Relaxed surfaces of ZrNb2C2 (R-3m)

Miller indices refer to the conventional cell with roughly a = 3.2 Å, c = 22.7 Å. A slab's termination, or an adsorbate's site, needn't be the most stable one. Unless it was free, the lattice is the bulk crystal's, which may come from another functional.

A (01-15) slab with Nb2Zr beyond the crystal's formula (C18Nb20Zr10), relaxed in r2SCAN:
48
Lattice="3.2106 0 0 0 17.9413 0 0 0 25.0133" pbc="T T F"
C 0 4.994 7.606
C 0 1.529 7.723
Zr 1.605 3.267 7.74
Nb 1.605 6.411 7.706
C 1.605 13.936 7.656
Nb 0 15.355 7.746
Zr 0 12.339 7.768
Nb 1.605 0.137 8.07
Nb 0 8.779 8.082
Nb 0 4.98 9.895
Nb 1.605 13.921 9.939
C 1.605 3.51 10.011
C 0 12.437 10.027
Zr 0 1.826 10.131
Zr 1.605 10.739 10.118
C 1.605 0.089 10.174
C 0 8.997 10.167
Nb 1.605 7.521 10.443
Nb 0 16.538 10.405
Nb 1.605 3.557 12.22
Nb 0 12.494 12.227
C 0 2.081 12.412
C 1.605 11.015 12.414
Zr 1.605 0.369 12.51
Zr 0 9.307 12.503
C 1.605 7.596 12.602
C 0 16.603 12.599
Nb 0 6.119 12.793
Nb 1.605 15.123 12.786
Nb 0 2.155 14.571
Nb 1.605 11.08 14.609
C 1.605 0.679 14.847
C 0 9.587 14.839
Zr 1.605 7.85 14.882
Zr 0 16.878 14.896
C 0 6.166 15.003
C 1.605 15.18 14.986
Nb 1.605 4.696 15.119
Nb 0 13.696 15.074
Nb 1.605 0.897 16.932
Nb 0 9.539 16.944
Zr 1.605 15.278 17.246
Nb 0 3.265 17.307
Zr 0 6.409 17.274
C 1.605 8.147 17.29
Nb 1.605 12.262 17.267
C 1.605 4.682 17.407
C 0 13.682 17.358

A (01-15) slab with Zr2 beyond the crystal's formula (C20Nb20Zr12), relaxed in r2SCAN:
52
Lattice="3.2106 0 0 0 17.9413 0 0 0 27.3941" pbc="T T F"
Zr 0 12.542 7.722
C 1.605 14.115 7.693
Nb 0 15.533 7.784
C 0 1.653 7.873
Zr 1.605 3.265 7.915
Nb 1.605 0.203 8.186
Nb 1.605 13.987 9.949
C 0 9.032 10.04
Zr 1.605 10.766 10.003
C 0 12.496 9.955
C 1.605 3.527 10.147
Nb 0 4.949 10.055
C 1.605 0.106 10.29
Zr 0 1.827 10.269
Nb 1.605 7.637 10.33
Nb 0 16.568 10.488
Nb 0 12.519 12.164
C 1.605 11.052 12.318
Nb 1.605 3.5 12.373
C 1.605 7.64 12.434
Zr 0 9.365 12.413
Zr 1.605 0.336 12.63
C 0 2.038 12.573
Nb 0 6.136 12.638
C 0 16.56 12.67
Nb 1.605 15.068 12.861
Nb 1.605 11.113 14.533
C 0 9.621 14.724
Nb 0 2.104 14.756
C 0 6.202 14.821
Zr 1.605 7.904 14.764
C 1.605 0.6 14.96
Nb 1.605 4.74 15.021
Zr 0 16.816 14.981
C 1.605 15.129 15.076
Nb 0 13.662 15.23
Nb 0 9.613 16.906
Nb 1.605 0.603 17.064
Zr 0 6.412 17.125
C 1.605 8.134 17.104
C 1.605 4.713 17.247
Nb 0 3.29 17.339
Nb 1.605 12.194 17.445
C 0 13.685 17.439
Zr 1.605 15.415 17.391
C 0 17.149 17.354
Nb 1.605 8.037 19.208
Zr 1.605 4.974 19.48
C 0 6.587 19.521
Nb 0 10.648 19.61
C 1.605 12.066 19.701
Zr 0 13.639 19.672
